Relaxed structures from a DFT study of these cases:
- cleavage on the (11-20) plane of GeTe (R3m); polar rhombohedral structure
- the (11-20) surface of GeTe (R3m); polar rhombohedral structure

They can include metastable forms, forms that only their symmetry keeps from distorting, and reference structures, such as a clean host or a free molecule. Many lattices were held, and may come from another functional. Learned potentials proposed many of the starting structures, and made any amorphous part.

The crystal (GeTe), relaxed in r2SCAN with the lattice free:
{"group": "R3m", "cell": {"a": 4.19, "c": 11.051}, "sites": [["Ge", "3a", 0, 0, 0.232], ["Te", "3a", 0, 0, 0.768]]}

A slab (8 Ge and 8 Te atoms), relaxed in r2SCAN with the first 4 atoms held:
16
Lattice="4.4068 0 0 0.4234 6.0658 0 0 0 27.2" pbc="T T F"
Te 2.143 1.407 12.535
Ge 2.687 4.659 12.535
Ge 0.272 1.626 14.629
Te 4.558 4.44 14.629
Te 4.448 4.392 6.253
Ge 4.339 1.751 6.49
Ge 2.461 4.62 8.134
Te 2.065 1.412 8.281
Te 4.489 4.414 10.44
Ge 0.198 1.709 10.558
Ge 2.614 4.734 16.609
Te 2.07 1.372 16.726
Te 4.469 4.431 18.886
Ge 4.43 1.575 19.027
Ge 2.336 4.771 20.674
Te 2.022 1.347 20.905

The crystal (GeTe), relaxed in PBEsol with the lattice free:
{"group": "R3m", "cell": {"a": 4.164, "c": 10.444}, "sites": [["Ge", "3a", 0, 0, 0.239], ["Te", "3a", 0, 0, 0.761]]}

A slab (16 Ge and 16 Te atoms), relaxed in r2SCAN with the first 8 atoms held:
32
Lattice="0.4234 6.0658 0 -8.8136 0 0 0 0 27.2" pbc="T T F"
Te -6.671 1.407 12.535
Te -2.264 1.407 12.535
Ge -6.126 4.659 12.535
Ge -1.719 4.659 12.535
Ge -8.541 1.626 14.629
Ge -4.135 1.626 14.629
Te -4.256 4.44 14.629
Te 0.151 4.44 14.629
Te -4.362 4.388 6.268
Te 0.045 4.388 6.268
Ge -4.475 1.747 6.504
Ge -0.068 1.747 6.504
Ge -6.348 4.613 8.147
Ge -1.941 4.613 8.147
Te -6.749 1.409 8.291
Te -2.342 1.409 8.291
Te -4.32 4.415 10.444
Te 0.087 4.415 10.444
Ge -8.615 1.703 10.561
Ge -4.208 1.703 10.561
Ge -6.2 4.736 16.603
Ge -1.793 4.736 16.603
Te -6.735 1.382 16.72
Te -2.328 1.382 16.72
Te -4.334 4.442 18.873
Te 0.073 4.442 18.873
Ge -4.357 1.58 19.017
Ge 0.05 1.58 19.017
Ge -6.467 4.78 20.66
Ge -2.06 4.78 20.66
Te -6.777 1.355 20.896
Te -2.37 1.355 20.896

A slab (16 Ge and 16 Te atoms), relaxed in r2SCAN with the first 12 atoms held:
32
Lattice="0.4234 6.0658 0 -8.8136 0 0 0 0 29.3" pbc="T T F"
Te -6.671 1.407 12.534
Te -2.264 1.407 12.534
Ge -6.126 4.659 12.534
Ge -1.719 4.659 12.534
Ge -8.541 1.626 14.629
Ge -4.135 1.626 14.629
Te -4.256 4.44 14.629
Te 0.151 4.44 14.629
Te -6.671 1.407 16.724
Te -2.264 1.407 16.724
Ge -6.126 4.659 16.724
Ge -1.719 4.659 16.724
Te -4.321 4.383 6.308
Ge -4.503 1.681 6.571
Te -2.436 1.27 8.323
Te -6.668 1.45 8.304
Ge -2.315 4.606 8.329
Ge -6.121 4.753 8.359
Ge -4.255 1.577 10.412
Te -4.205 4.42 10.412
Te 0.108 4.424 10.44
Ge -8.562 1.711 10.497
Ge -8.66 1.569 18.843
Ge -4.152 1.707 18.765
Te -4.299 4.421 18.818
Te 0.201 4.415 18.848
Te -6.84 1.263 20.931
Ge -6.709 4.597 20.921
Ge -1.711 4.747 20.905
Te -2.264 1.445 20.956
Ge -0.096 1.673 22.681
Te 0.093 4.374 22.949
